Relaxed surfaces of CdSnGa2P4 (P-42m)

Miller indices refer to the conventional cell with roughly a = 5.7 Å, c = 5.7 Å. A slab's termination, or an adsorbate's site, needn't be the most stable one. Unless it was free, the lattice is the bulk crystal's, which may come from another functional.

A (110) slab (3 Cd, 6 Ga, 12 P and 3 Sn atoms), relaxed in r2SCAN with the first 8 atoms held:
24
Lattice="5.6812 0 0 0 8.0002 0 0 0 24.3924" pbc="T T F"
P 1.53 0 11.215
Ga 2.841 2 11.202
P 1.53 4 11.19
Ga 2.841 6 11.202
Cd 0 0 13.202
P 4.151 1.988 13.202
Sn 0 4 13.202
P 4.151 6.012 13.202
P 1.553 4 6.832
P 1.35 0 7.043
Ga 2.484 2.029 7.637
Ga 2.484 5.971 7.637
Cd 0.145 4 8.996
Sn 5.659 0 9.181
P 4.196 2.049 9.239
P 4.196 5.951 9.239
P 1.583 0 15.196
Ga 2.872 2.03 15.238
P 1.526 4 15.249
Ga 2.872 5.97 15.238
Sn 5.303 0 16.71
Cd 5.324 4 16.885
P 3.98 1.955 17.335
P 3.98 6.045 17.335

A (001) slab (3 Cd, 6 Ga, 12 P and 3 Sn atoms), relaxed in r2SCAN:
24
Lattice="5.657 0 0 0 5.657 0 0 0 31.4237" pbc="T T F"
Ga 0 2.828 8.332
P 4.023 1.375 8.398
P 1.634 4.282 8.398
Cd 0 0 9.895
Sn 2.828 2.828 10.116
P 1.372 1.364 11.562
P 4.285 4.293 11.562
Ga 2.828 0 12.878
Ga 0 2.828 12.869
P 4.247 1.414 14.182
P 1.41 4.243 14.182
Cd 0 0 15.712
Sn 2.828 2.828 15.712
P 1.414 1.41 17.242
P 4.243 4.247 17.242
Ga 0 2.828 18.545
Ga 2.828 0 18.554
P 4.293 1.372 19.862
P 1.364 4.285 19.862
Sn 2.828 2.828 21.307
Cd 0 0 21.529
P 1.375 1.634 23.026
P 4.282 4.023 23.026
Ga 2.828 0 23.091

A (101) slab (3 Cd, 6 Ga, 12 P and 3 Sn atoms), relaxed in r2SCAN with the first 8 atoms held:
24
Lattice="5.657 0 0 0 8.0173 0 0 0 24.5567" pbc="T T F"
P 1.406 3.968 11.199
P 1.406 0.127 11.342
Ga 2.828 2.047 11.27
Sn 2.828 6.056 11.27
P 4.251 1.984 13.191
Ga 0 0.051 13.274
Cd 0 4.06 13.274
P 4.251 6.136 13.358
P 1.477 7.933 6.868
P 1.18 4.102 7.133
Sn 2.517 2.027 7.634
Ga 2.482 5.994 7.7
Cd 0.124 0.028 9.13
P 4.286 5.983 9.165
Ga 0.002 4.036 9.258
P 4.295 2.085 9.357
P 1.41 7.988 15.207
Sn 2.843 2.048 15.348
P 1.45 4.161 15.326
Ga 2.864 6.095 15.362
Ga 5.251 4.122 16.756
Cd 5.299 0.033 16.989
P 4.025 5.954 17.377
P 4.149 2.206 17.463

A (211) slab (5 Cd, 10 Ga, 20 P and 5 Sn atoms), relaxed in r2SCAN with the first 16 atoms held:
40
Lattice="8.0173 0 0 -0.0343 9.8121 0 0 0 24.8835" pbc="T T F"
Ga 2.013 3.254 10.705
Sn 6.022 3.254 10.705
P 5.941 5.781 10.664
P 2.076 5.644 10.76
P 7.925 9.029 11.812
Cd 0 6.523 11.86
Ga 4.009 6.523 11.86
P 4.084 8.912 11.895
P 1.95 2.505 12.975
Sn 1.996 9.791 13.016
Ga 6.004 9.791 13.016
P 6.102 2.369 13.071
P 3.933 5.754 14.123
Ga 0.017 3.247 14.172
Cd 4.026 3.247 14.172
P 0.093 5.637 14.206
P 7.892 5.978 6.911
P 4.052 6.01 7.022
Cd -0.013 3.748 7.732
Ga 3.99 4.204 8.218
P 6.133 9.016 8.202
P 1.849 9.156 8.209
Sn 1.87 6.699 8.333
Ga 6.092 6.711 8.341
Cd 4.019 9.493 9.372
P 3.926 2.387 9.528
Ga 7.966 9.596 9.47
P 0.096 2.243 9.625
P 6.009 9.001 15.322
Ga 2.105 6.363 15.43
Sn 5.963 6.445 15.371
P 2.002 8.82 15.445
Ga 4.021 0.029 16.018
Cd 0.062 0.329 16.254
P 7.954 2.783 16.52
P 3.865 2.213 16.642
Ga 5.761 3.463 16.96
P 2.896 5.796 17.621
P 5.123 5.607 17.653
Sn 2.017 3.355 18.177

A (110) slab (6 Cd, 12 Ga, 24 P and 6 Sn atoms), relaxed in r2SCAN:
48
Lattice="8.0002 0 0 0 11.3625 0 0 0 26.4047" pbc="T T F"
P 4 9.758 6.871
P 0 10.037 7.059
Ga 1.994 8.946 7.654
Ga 6.006 8.946 7.654
Cd 4 0.048 8.926
P 2.001 1.589 9.03
P 5.999 1.589 9.03
Sn 0 0.132 9.192
P 2.013 7.175 9.241
P 5.987 7.175 9.241
Cd 4 5.716 9.513
Sn 0 5.818 9.671
Ga 2.049 2.591 11.102
Ga 5.951 2.591 11.102
P 4 9.847 11.075
P 0 3.928 11.216
P 4 3.975 11.234
P 0 9.773 11.179
Ga 2.029 8.523 11.308
Ga 5.971 8.523 11.308
P 1.997 1.428 13.199
P 6.003 1.428 13.199
Cd 0 5.573 13.2
Sn 4 5.571 13.234
P 1.997 7.11 13.205
P 6.003 7.11 13.205
Cd 0 11.254 13.205
Sn 4 11.252 13.171
Ga 2.029 2.842 15.096
Ga 5.971 2.842 15.096
P 0 4.091 15.226
P 0 9.609 15.188
P 4 9.657 15.171
P 4 4.166 15.33
Ga 2.049 8.272 15.303
Ga 5.951 8.272 15.303
Sn 0 0.137 16.733
Cd 4 0.035 16.891
P 2.013 1.494 17.164
P 5.987 1.494 17.164
Sn 0 5.813 17.212
P 2.001 7.27 17.374
P 5.999 7.27 17.374
Cd 4 5.729 17.478
Ga 1.994 3.265 18.75
Ga 6.006 3.265 18.75
P 0 4.356 19.346
P 4 4.077 19.533
